Relaxed structures: amorphous Hf54La26Zr20 oxynitride with 41% N

A learned potential made each cell by melting and quenching, and DFT then relaxed it at 0 K.

A cell of the glass, with its volume free (Hf20La10N24O35Zr8), relaxed in r2SCAN+rVV10:
97
Lattice="11.1933 0 0 0 11.1933 0 0 0 11.1933" pbc="T T T"
Hf 5.583 6.912 0.072
O 6.061 9.039 0.089
Zr 9.687 0.105 0.18
O 5.169 2.297 0.162
N 1.309 8.498 0.335
Hf 4.158 9.714 0.505
O 10.54 2.177 0.577
N 7.835 0.835 0.704
O 1.966 3.709 0.67
O 9.366 9.274 0.675
Zr 10.692 7.608 0.944
Hf 6.965 2.619 1.029
N 3.878 7.664 0.952
Hf 8.434 5.475 1.186
N 2.324 0.902 1.386
Hf 1.085 10.34 1.499
O 6.823 6.545 1.602
O 1.05 6.175 1.659
Zr 4.157 1.75 1.972
N 5.008 11.056 1.969
La 7.261 10.018 2.071
O 8.541 3.64 2.235
O 2.87 9.679 2.218
O 10.634 0.205 2.283
Hf 1.758 4.454 2.52
O 9.51 6.641 2.474
Hf 2.369 7.652 2.51
Hf 10.055 2.307 2.629
O 5.906 2.784 2.701
N 0.361 8.668 2.829
N 3.202 5.848 3.314
O 2.993 3.061 3.448
N 0.238 3.503 3.563
Hf 4.112 10.339 3.76
Hf 10.123 7.877 3.985
N 8.811 9.463 3.991
O 5.893 9.54 4.086
N 9.228 1.421 4.251
La 5.383 7.22 4.279
O 4.009 1.001 4.373
O 3.113 8.61 4.408
Zr 10.296 10.841 4.429
La 7.242 3.587 4.544
O 1.299 11.142 4.646
Hf 1.848 1.932 4.946
Hf 3.732 4.539 4.887
O 6.902 5.8 5.114
O 10.553 6.333 5.217
Hf 11.012 4.388 5.505
N 5.238 3.405 5.639
O 10.955 8.952 5.64
N 1.986 4.389 5.805
Hf 1.797 9.554 5.977
La 7.454 9.944 6.015
O 9.118 3.925 6.055
Hf 4.982 1.581 6.226
O 4.17 6.094 6.225
N 0.196 2.354 6.268
N 7.073 1.149 6.434
O 6.115 8.019 6.385
Zr 9.13 1.886 6.469
O 1.63 7.682 6.649
O 3.738 10.357 6.554
O 9.827 11.107 6.597
N 2.855 1.915 6.689
Hf 6.916 6.253 7.192
Hf 10.732 7.229 7.156
Zr 2.439 5.992 7.286
N 8.754 6.903 7.634
Zr 1.468 3.173 7.705
N 0.272 5.271 7.662
N 1.302 10.422 7.807
O 7.072 4.397 8.019
La 4.793 8.651 8.247
Zr 2.991 0.434 8.305
O 4.929 1.497 8.351
O 6.854 9.885 8.36
Hf 10.838 0.397 8.48
N 9.447 2.035 8.532
O 2.931 4.55 8.712
O 10.893 8.313 8.89
La 7.134 0.802 9.047
La 9.197 4.5 8.954
O 2.64 7.436 8.991
N 1.498 1.727 9.141
N 6.127 6.884 9.187
La 5.197 3.906 9.317
O 9.222 10.704 9.466
La 8.422 8.361 9.579
Hf 1.466 9.137 9.587
N 3.456 10.136 9.795
N 0.47 10.998 10.68
La 2.395 5.922 10.755
N 9.545 6.301 10.926
O 7.509 4.117 10.963
O 4.534 5.22 11.037
Hf 1.239 1.872 11.171

A cell of the glass, with its volume free (Hf21La10N24O35Zr7), relaxed in r2SCAN+rVV10:
97
Lattice="11.1655 0 0 0 11.1655 0 0 0 11.1655" pbc="T T T"
N 5.513 5.994 0.046
Zr 6.783 4.098 0.106
Hf 7.189 7.069 0.108
O 7.934 2.4 0.235
O 8.505 5.354 0.157
O 2.333 0.079 0.414
N 2.602 5.427 0.48
La 4.461 1.097 0.607
La 10.46 3.865 0.669
O 1.446 2.533 1.016
Hf 8.444 0.546 1.189
N 5.073 3.52 1.225
O 0.045 6.27 1.188
O 4.347 9.775 1.435
Hf 4.291 5.35 1.623
Hf 2.2 9.566 1.613
N 0.093 9.753 1.688
O 6.489 0.521 1.76
Hf 6.366 9.521 1.912
O 9.962 1.481 2.145
O 7.233 7.466 2.125
N 8.445 10.021 2.426
La 9.712 7.811 2.495
O 2.69 7.635 2.597
Zr 1.289 5.992 2.75
O 3.608 1.429 2.805
O 0.329 4.113 2.81
Hf 2.069 2.854 2.898
O 2.835 4.756 3.284
Hf 0.067 11.094 3.285
La 5.618 2.75 3.472
O 5.276 5.115 3.608
N 2.033 10.266 3.619
O 8.978 5.152 3.723
O 6.264 9.198 3.959
La 9.719 2.967 4.149
N 0.938 1.778 4.203
N 0.476 7.195 4.251
La 6.377 6.945 4.457
Hf 2.312 8.344 4.527
Zr 8.135 9.922 4.476
Hf 3.453 0.313 4.663
O 5.465 0.717 4.767
O 8.525 0.958 4.817
O 3.451 2.836 4.862
N 8.799 7.928 4.892
N 10.361 10.281 4.913
O 7.042 3.134 5.45
Zr 3.693 4.891 5.497
N 3.682 6.946 5.471
O 3.822 9.628 5.504
Hf 9.281 5.89 5.556
Hf 6.845 1.201 6.109
Hf 1.615 2.444 6.063
Hf 10.669 8.523 6.054
O 10.209 4.034 6.156
O 7.467 5.739 6.282
Hf 9.692 0.281 6.65
N 2.738 0.808 6.579
N 2.033 4.462 6.649
N 1.535 8.538 6.621
O 7.618 10.48 6.561
N 0.101 1.501 7.111
O 4.962 4.792 7.123
Zr 3.756 8.306 7.089
N 10.367 6.747 7.167
Zr 6.82 4.045 7.349
Hf 1.223 6.146 7.488
Hf 1.395 10.569 7.48
N 5.736 1.928 7.611
N 10.38 9.851 7.682
N 8.499 1.768 7.762
Hf 10.134 3.036 8.053
O 5.422 8.352 8.179
Hf 4.162 0.874 8.306
O 3.254 10.027 8.323
O 8.712 4.488 8.443
O 2.728 6.877 8.716
La 7.414 9.421 8.765
Hf 9.63 6.233 9.004
N 0.396 5.295 9.207
O 7.948 7.29 9.35
O 1.054 11.127 9.332
Zr 7.092 1.587 9.384
N 6.265 3.603 9.449
La 3.896 4.548 9.397
N 3.22 2.187 9.562
N 5.589 0.177 9.687
O 10.891 2.542 9.92
O 10.522 7.597 10.273
La 4.293 8.862 10.274
Hf 1.506 1.585 10.407
La 10.751 9.793 10.441
O 8.642 11.1 10.45
Hf 1.273 6.604 10.657
O 1.983 8.481 11.009
N 6.545 8.962 11.084

A cell of the glass, with its volume free (Hf22La10N26O36Zr8), relaxed in r2SCAN+rVV10:
102
Lattice="11.3519 0 0 0 11.3519 0 0 0 11.3519" pbc="T T T"
O 6.957 5.382 0.12
O 4.97 10.816 0.092
N 3.417 7.64 0.197
N 8.639 3.157 0.347
O 8.082 11.043 0.515
O 2.278 1.774 0.711
N 4.784 4.095 0.957
N 6.344 1.702 1.122
Hf 4.302 2.131 1.126
La 10.871 2.751 1.086
La 0.711 7.938 1.055
O 9.83 8.976 1.231
La 8.11 7.326 1.3
O 10.665 0.397 1.446
Hf 6.972 3.818 1.507
Hf 6.495 11.042 1.617
N 6.155 8.862 1.796
La 4.37 6.314 2.03
La 1.66 0.299 2.287
O 10.708 5.085 2.453
N 7.784 5.255 2.788
O 0.791 9.465 2.826
N 3.757 1.475 3.045
O 0.787 2.697 3.144
O 2.279 7.219 3.096
La 9.715 10.43 3.189
O 9.001 2.422 3.374
O 6.162 3.362 3.537
O 7.272 11.272 3.494
O 3.529 4.844 3.687
Hf 9.438 4.346 3.775
La 1.245 5.122 3.803
O 8.531 8.393 3.921
N 5.477 6.781 4.144
Hf 4.21 3.017 4.243
N 3.846 10.015 4.228
Zr 2.112 8.905 4.276
La 6.212 9.007 4.345
O 0.285 0.265 4.374
Hf 7.396 1.805 4.557
Zr 6.816 5.197 4.616
Zr 0.492 2.238 5.088
O 8.723 6.031 5.221
O 5.372 1.657 5.305
Hf 3.695 0.358 5.422
N 10.798 4.069 5.365
Zr 4.054 6.211 5.518
O 0.208 8.476 5.597
N 2.586 2.375 5.663
N 7.838 3.639 5.725
O 9.527 10.071 5.737
Hf 9.387 7.96 5.77
O 5.046 4.487 5.913
O 2.757 7.851 5.889
N 2.09 5.442 6.062
O 2.104 10.506 6.162
O 7.709 0.951 6.311
Hf 0.041 10.628 6.255
O 10.769 1.299 6.563
O 5.072 7.581 6.838
Zr 9.359 4.669 6.851
Hf 1.168 7.013 7.111
Hf 2.536 3.812 7.229
Zr 3.752 9.209 7.19
N 4.617 11.099 7.176
N 8.01 8.328 7.301
La 6.252 2.581 7.413
N 10.481 6.623 7.361
La 8.349 10.655 7.884
N 11.044 10.76 8.25
N 2.046 8.559 8.339
N 1.1 2.997 8.4
O 4.086 3.61 8.428
N 7.846 5.869 8.489
Zr 6.407 7.346 8.468
Hf 10.751 1.703 8.563
N 9.785 3.624 8.679
N 1.782 5.892 8.825
Hf 9.368 7.345 8.944
O 6.605 0.599 9.147
N 4.589 9.102 9.188
O 2.701 0.348 9.266
O 4.849 6.081 9.33
Hf 1.31 10.243 9.297
Zr 4.715 11.28 9.301
Hf 0.2 4.795 9.468
Hf 3.186 7.219 9.585
N 6.776 3.262 9.656
O 9.245 0.793 9.782
O 9.33 9.186 9.779
Hf 2.125 2.183 10.095
Hf 8.425 4.617 10.108
Hf 5.111 4.185 10.175
O 0.377 1.168 10.287
O 4.243 2.115 10.388
N 10.04 6.029 10.428
O 6.82 7.976 10.411
Hf 7.611 1.606 10.754
O 1.059 3.883 10.987
N 0.697 9.752 11.114
Hf 10.099 10.538 11.106
Hf 5.175 8.808 11.28

A cell of the glass, with its volume free (Hf20La10N24O35Zr8), relaxed in r2SCAN+rVV10:
97
Lattice="11.0724 0 0 0 11.0724 0 0 0 11.0724" pbc="T T T"
N 0.37 7.431 0.087
O 0.609 4.187 0.187
O 2.444 1.564 0.339
O 5.544 1.684 0.501
Hf 9.627 3.938 0.533
O 7.795 7.688 0.686
N 9.58 9.884 0.766
O 3.054 5.755 1.033
N 6.103 9.74 1.048
La 4.88 3.923 1.13
N 7.544 4.041 1.117
Hf 0.625 9.27 1.125
O 2.7 9.925 1.235
O 9.74 5.855 1.543
Zr 1.079 6.024 1.461
La 4.216 7.904 1.466
Hf 9.78 0.837 1.64
Hf 7.56 6.027 1.917
O 7.807 1.156 2.022
Hf 5.861 0.446 2.134
Hf 2.48 0.721 2.14
Zr 8.006 9.317 2.272
N 0.568 0.08 2.352
N 9.941 2.862 2.496
O 5.614 6.035 2.451
N 1.316 7.781 2.585
O 5.804 2.693 3.168
Zr 7.86 3.128 3.157
O 8.204 7.614 3.246
N 4.184 0.268 3.259
O 2.275 2.436 3.305
O 0.764 5.046 3.262
O 9.377 10.571 3.496
O 7.883 5.091 3.746
O 4.068 8.025 3.719
N 6.668 10.283 3.746
Hf 0.43 3.147 3.818
La 10.012 6.364 4.155
Hf 0.233 10.64 4.318
Zr 1.963 7.958 4.532
Hf 4.856 9.705 4.53
O 10.919 8.652 4.769
N 2.22 9.984 4.757
La 4.232 2.085 4.864
La 5.42 6.109 4.853
O 11.038 1.447 4.966
O 8.213 2.677 5.123
La 8.09 0.257 5.285
O 0.011 3.901 5.691
O 3.836 4.313 5.822
O 3.384 7.094 5.838
O 0.914 6.637 6.039
N 5.959 8.042 6.031
O 9.276 7.029 6.281
O 2.424 1.652 6.427
N 4.552 10.452 6.389
Hf 2.48 10.675 6.649
N 6.24 1.794 6.721
O 0.26 10.688 6.714
Hf 10.467 8.781 6.784
Hf 0.482 2.194 6.915
Zr 2.558 5.572 6.867
N 8.645 9.679 6.978
Hf 7.671 7.892 7.133
Hf 7.828 3.03 7.151
O 7.622 5.081 7.302
Hf 4.41 8.201 7.506
O 9.566 2.108 7.608
La 10.472 5.45 7.776
Hf 5.835 0.139 7.943
N 2.474 9.079 7.916
O 1.293 3.809 7.95
N 4.406 6.073 8.008
La 4.598 3.227 8.056
N 10.456 7.868 8.632
O 4.315 1.046 8.757
O 0.965 1.383 8.834
O 1.766 6.147 8.756
N 5.321 9.366 8.962
N 6.865 3.273 9.151
N 7.639 7.516 9.15
La 10.027 0.09 9.258
Hf 7.176 5.391 9.351
Hf 1.304 8.059 9.358
N 7.407 0.153 9.494
N 9.178 5.287 9.925
Zr 3.644 5.929 9.911
N 3.46 3.848 10.01
Zr 1.663 2.945 10.058
La 3.274 10.558 10.109
Zr 6.902 9.282 10.23
O 0.956 9.939 10.262
O 3.204 7.921 10.372
Hf 9.464 7.244 10.532
Hf 7.334 1.906 10.6
O 5.6 5.779 10.685
N 9.485 1.909 10.895

A cell of the glass, with its volume free (Hf21La10N24O35Zr7), relaxed in r2SCAN+rVV10:
97
Lattice="11.2013 0 0 0 11.2013 0 0 0 11.2013" pbc="T T T"
Hf 5.02 6.983 0.035
O 1.827 2.056 0.273
N 7.022 10.709 0.507
N 9.951 0.614 0.917
Hf 9.115 2.545 0.936
N 1.279 10.475 0.859
N 1.683 5.127 1.028
O 10.475 6.644 1.076
O 9.332 9.105 1.073
O 8.654 4.719 1.199
N 7.091 7.4 1.308
N 4.952 5.47 1.544
Zr 5.878 0.757 1.578
O 4.46 8.273 1.572
Hf 0.612 1.167 1.678
O 3.921 0.209 1.88
N 7.191 2.422 1.867
Zr 6.756 4.438 1.991
Hf 11.095 4.92 2.184
N 10.807 2.927 2.315
La 2.746 9.474 2.377
Hf 8.677 10.746 2.417
Hf 8.838 7.434 2.46
Zr 3.187 4.99 2.629
Hf 5.573 7.336 3.073
N 6.771 11.169 3.259
O 1.338 0.613 3.467
O 3.748 3.36 3.58
N 9.841 5.849 3.615
O 1.238 5.073 3.713
O 9.245 9.092 3.654
N 9.526 0.75 3.826
N 6.821 4.385 3.966
O 4.059 6.271 4.015
O 4.675 8.95 4.115
N 7.371 7.26 4.158
La 7.564 2.021 4.448
O 1.1 8.085 4.492
La 3.19 1.314 4.551
La 10.998 2.708 4.766
La 11.092 10.288 4.79
Hf 0.088 6.348 4.988
Hf 5.809 10.429 4.955
Hf 8.261 5.39 5.141
O 5.441 1.316 5.454
La 4.964 4.509 5.632
O 8.991 3.523 5.724
Hf 8.419 8.385 5.664
La 3.004 8.528 6.046
N 1.903 2.38 6.106
N 9.593 6.706 6.17
O 1.77 10.718 6.192
O 0.3 4.746 6.27
N 7.262 10.079 6.259
N 9.975 9.428 6.603
N 4.569 10.3 6.637
O 6.878 5.347 6.73
O 3.189 5.368 6.771
O 10.453 1.069 6.889
Zr 1.784 3.986 7.311
O 7.405 7.896 7.437
Zr 8.872 10.932 7.443
Hf 5.185 0.998 7.535
Hf 1.273 0.882 7.599
O 4.635 7.622 7.606
O 4.976 3.07 7.671
O 1.789 7.473 7.718
N 7.362 1.273 7.877
Hf 5.872 9.193 7.891
La 9.314 2.995 8.186
La 10.67 7.758 8.17
O 3.204 1.088 8.397
O 0.633 2.788 8.615
Hf 7.05 6.262 8.553
Hf 3.324 6.426 8.644
O 8.346 4.836 9.112
O 5.51 10.83 9.101
N 2.855 4.331 9.298
O 0.741 11.125 9.331
Hf 4.722 3.611 9.54
N 8.71 10.308 9.463
N 5.367 5.553 9.581
N 0.263 5.755 9.748
O 8.641 7.245 9.808
O 6.135 8.175 9.838
Hf 7.221 0.662 9.899
O 8.339 2.246 10.293
O 0.107 8.467 10.316
La 3.053 0.231 10.537
Zr 1.235 3.802 10.507
N 3.103 7.309 10.498
O 5.287 1.904 10.619
Zr 9.525 5.58 10.645
Hf 10.799 10.315 10.815
O 10.39 3.665 10.873
Hf 7.76 8.858 10.955
Hf 1.153 6.927 11.093

A cell of the glass, with its volume free (Hf20La10N24O35Zr8), relaxed in r2SCAN+rVV10:
97
Lattice="11.161 0 0 0 11.161 0 0 0 11.161" pbc="T T T"
Hf 10.016 0.319 0.236
La 2.588 0.444 0.342
Zr 0.461 8.354 0.416
Hf 9.207 6.008 0.647
O 9.372 8.111 0.688
O 7.08 6.251 0.76
O 0.504 1.416 0.872
N 3.557 5.558 0.873
La 6.879 8.656 0.859
O 5.625 3.815 1.135
Zr 7.543 2.937 1.319
O 9.199 4.071 1.557
O 10.852 10.087 1.631
N 8.802 1.237 1.721
O 3.787 1.758 1.746
Hf 3.106 3.685 1.65
Hf 5.396 5.666 1.934
O 2.857 10.15 2.067
O 1.203 3.985 2.152
N 0.753 7.915 2.384
N 5.209 7.634 2.741
N 5.633 10.908 2.743
Hf 9.771 8.438 2.769
O 8.039 9.452 2.755
N 9.397 6.484 2.88
Hf 7.59 0.252 3.066
La 10.778 2.405 3.134
O 6.673 2.179 3.19
Hf 1.219 9.762 3.204
O 3.999 4.545 3.289
Hf 4.377 9.456 3.32
O 0.824 0.502 3.639
Hf 4.67 1.484 3.625
O 6.681 5.309 3.677
La 1.858 6.304 3.658
O 2.742 2.446 4.098
O 2.613 8.771 4.331
Hf 8.512 5.682 4.42
O 10.62 9.257 4.428
O 9.479 3.899 4.746
Zr 5.6 6.884 4.76
N 3.777 0.069 5.005
O 8.05 0.425 4.962
O 5.165 8.847 5.232
Hf 1.885 1.06 5.326
Zr 3.583 3.902 5.425
N 5.122 2.522 5.496
N 3.864 6.089 5.452
O 0.047 1.985 5.645
La 7.447 2.579 5.723
O 1.46 4.56 5.7
N 7.52 7.031 5.678
O 1.045 7.186 5.817
Hf 3.377 9.5 6.237
Hf 11.035 8.787 6.338
Hf 10.801 3.904 6.426
La 7.138 9.84 6.364
N 1.326 10.248 6.73
N 2.612 2.015 6.981
Zr 2.49 6.295 7.045
Hf 4.553 1.214 7.075
N 9.803 5.6 7.126
O 9.218 2.651 7.295
N 9.387 9.804 7.32
O 6.705 0.977 7.417
O 3.747 4.479 7.508
Zr 7.882 6.391 7.69
La 10.683 0.9 7.814
N 3.113 8.105 7.789
N 4.598 10.373 7.752
N 7.071 4.604 8.156
O 6.661 8.266 8.193
O 0.454 3.213 8.288
N 0.122 8.047 8.395
Hf 2.505 3.311 8.571
Hf 1.58 9.3 8.816
N 1.775 5.429 8.92
O 4.472 2.116 8.961
Zr 10.838 6.058 8.978
Hf 4.855 8.593 8.963
Hf 8.529 3.385 9.095
Zr 9.505 9.119 9.202
O 8.885 7.192 9.376
La 6.408 0.537 9.686
O 4.593 6.694 9.697
La 5.399 4.3 9.793
O 9.853 1.788 9.93
N 0.075 10.344 9.935
N 9.519 4.765 10.111
N 7.171 2.653 10.455
Hf 2.701 6.524 10.475
O 8.37 10.389 10.482
N 2.35 8.572 10.604
O 5.367 9.72 10.576
O 2.53 3.008 10.693
La 0.191 3.555 11.041
N 0.247 6.365 11.121
